Relaxed crystal structures

Zn2Ga3 (I4/mmm), relaxed in vdW-DF-cx:
{"group": "I4/mmm", "cell": {"a": 2.9, "c": 19.595}, "sites": [["Ga", "2a", 0, 0, 0], ["Zn", "4e", 0, 0, 0.4017], ["Ga", "4e", 0, 0, 0.196]]}

Re2Si3 (I4/mmm), relaxed in vdW-DF-cx:
{"group": "I4/mmm", "cell": {"a": 3.093, "c": 13.635}, "sites": [["Si", "2a", 0, 0, 0], ["Re", "4e", 0, 0, 0.3894], ["Si", "4e", 0, 0, 0.1993]]}

Re2AlSi2 (I4/mmm), relaxed in vdW-DF-cx:
{"group": "I4/mmm", "cell": {"a": 3.114, "c": 13.813}, "sites": [["Al", "2a", 0, 0, 0], ["Re", "4e", 0, 0, 0.3865], ["Si", "4e", 0, 0, 0.1997]]}

Os2AlSi2 (I4/mmm), relaxed in vdW-DF-cx:
{"group": "I4/mmm", "cell": {"a": 3.148, "c": 13.475}, "sites": [["Al", "2a", 0, 0, 0], ["Os", "4e", 0, 0, 0.3839], ["Si", "4e", 0, 0, 0.1976]]}

Ir2Al3 (I4/mmm), relaxed in vdW-DF-cx:
{"group": "I4/mmm", "cell": {"a": 3.168, "c": 13.9}, "sites": [["Al", "2a", 0, 0, 0], ["Ir", "4e", 0, 0, 0.3932], ["Al", "4e", 0, 0, 0.196]]}

Zn2GaAl2 (I4/mmm), relaxed in vdW-DF-cx:
{"group": "I4/mmm", "cell": {"a": 2.852, "c": 19.508}, "sites": [["Ga", "2a", 0, 0, 0], ["Zn", "4e", 0, 0, 0.3981], ["Al", "4e", 0, 0, 0.1984]]}

Hg4Zn (I4/mmm), relaxed in vdW-DF-cx:
{"group": "I4/mmm", "cell": {"a": 3.957, "c": 14.041}, "sites": [["Zn", "2a", 0, 0, 0], ["Hg", "4e", 0, 0, 0.4002], ["Hg", "4e", 0, 0, 0.1925]]}

Hg (I4/mmm), relaxed in vdW-DF-cx:
{"group": "I4/mmm", "cell": {"a": 3.704, "c": 3.587}, "sites": [["Hg", "2a", 0, 0, 0]]}

CuGa4 (I4/mmm), relaxed in vdW-DF-cx:
{"group": "I4/mmm", "cell": {"a": 2.905, "c": 19.953}, "sites": [["Cu", "2a", 0, 0, 0], ["Ga", "4e", 0, 0, 0.4214], ["Ga", "4e", 0, 0, 0.2955]]}

Al4Si (I4/mmm), relaxed in vdW-DF-cx:
{"group": "I4/mmm", "cell": {"a": 2.881, "c": 19.184}, "sites": [["Si", "2a", 0, 0, 0], ["Al", "4e", 0, 0, 0.4047], ["Al", "4e", 0, 0, 0.1982]]}

Zn2Al2Ge (I4/mmm), relaxed in vdW-DF-cx:
{"group": "I4/mmm", "cell": {"a": 2.887, "c": 19.193}, "sites": [["Ge", "2a", 0, 0, 0], ["Al", "4e", 0, 0, 0.3935], ["Zn", "4e", 0, 0, 0.2032]]}

CuGa2Al2 (I4/mmm), relaxed in vdW-DF-cx:
{"group": "I4/mmm", "cell": {"a": 2.84, "c": 19.082}, "sites": [["Cu", "2a", 0, 0, 0], ["Ga", "4e", 0, 0, 0.4105], ["Al", "4e", 0, 0, 0.1975]]}
